Relaxed crystal structures

Ba3Sb2O3 (P63mc), relaxed in r2SCAN:
{"group": "P6_3mc", "cell": {"a": 6.003, "c": 13.883}, "sites": [["Ba", "2a", 0, 0, 0.25], ["Ba", "2b", "1/3", "2/3", 0.9108], ["Ba", "2b", "1/3", "2/3", 0.6202], ["Sb", "2a", 0, 0, 0.0027], ["Sb", "2b", "1/3", "2/3", 0.3325], ["O", "6c", 0.497, 0.503, 0.2631]]}

Ba6Sb4O9 (P3m1), relaxed in r2SCAN:
{"group": "P3m1", "cell": {"a": 6.059, "c": 13.908}, "sites": [["Ba", "1a", 0, 0, 0.245], ["Ba", "1a", 0, 0, 0.7463], ["Ba", "1b", "1/3", "2/3", 0.92], ["Ba", "1c", "2/3", "1/3", 0.4422], ["Ba", "1b", "1/3", "2/3", 0.6367], ["Ba", "1c", "2/3", "1/3", 0.1278], ["Sb", "1a", 0, 0, 0.0105], ["Sb", "1a", 0, 0, 0.5003], ["Sb", "1b", "1/3", "2/3", 0.3362], ["Sb", "1c", "2/3", "1/3", 0.8444], ["O", "3d", 0.497, 0.503, 0.2728], ["O", "3d", 0.5021, 0.4979, 0.779], ["O", "3d", 0.8436, 0.1564, 0.5709]]}

Sb2O3(OH) (P1), relaxed in r2SCAN:
{"group": "P1", "cell": {"a": 6.595, "b": 7.299, "c": 5.815, "alpha": 104.4, "beta": 103.51, "gamma": 45.71}, "sites": [["Sb", "1a", 0.97, 0.57, 0.03], ["Sb", "1a", 0.5266, -0.0066, 0.5339], ["Sb", "1a", 0.707, 0.3056, 0.1612], ["Sb", "1a", 0.3655, 0.6049, 0.686], ["O", "1a", 0.0921, 0.3668, 0.7131], ["O", "1a", 0.8925, 0.7424, 0.3527], ["O", "1a", 0.2294, 0.2317, 0.1586], ["O", "1a", 0.6921, 0.8887, 0.8782], ["O", "1a", 0.6708, 0.5371, 0.9783], ["O", "1a", 0.2972, 0.5406, 0.0444], ["O", "1a", 0.6196, 0.5332, 0.4638], ["O", "1a", 0.5903, 0.2333, 0.613], ["H", "1a", 0.9226, 0.4147, 0.6086], ["H", "1a", 0.3721, 1.1022, 0.043]]}

Sr3Sb2O3 (P63mc), relaxed in r2SCAN:
{"group": "P6_3mc", "cell": {"a": 5.794, "c": 13.08}, "sites": [["Sr", "2a", 0, 0, 0.25], ["Sr", "2b", "1/3", "2/3", 0.9054], ["Sr", "2b", "1/3", "2/3", 0.623], ["Sb", "2a", 0, 0, 0.0027], ["Sb", "2b", "1/3", "2/3", 0.3382], ["O", "6c", 0.5007, 0.4993, 0.2624]]}

Sr3Sb2O3 (P63), relaxed in r2SCAN:
{"group": "P6_3", "cell": {"a": 5.794, "c": 13.155}, "sites": [["Sr", "2a", 0, 0, 0], ["Sr", "2b", "1/3", "2/3", 0.126], ["Sr", "2b", "1/3", "2/3", 0.8452], ["Sb", "2a", 0, 0, 0.247], ["Sb", "2b", "1/3", "2/3", 0.4137], ["O", "6c", -0.0004, 0.5578, 0.9875]]}

Ba3Sb2O3 (R-3), relaxed in r2SCAN:
{"group": "R-3", "cell": {"a": 8.436, "c": 24.894}, "sites": [["Ba", "18f", 0.3275, 0.0119, 0.2515], ["Sb", "6c", 0, 0, 0.1611], ["Sb", "6c", 0, 0, 0.3383], ["O", "18f", 0.2112, 0.015, 0.3746]]}
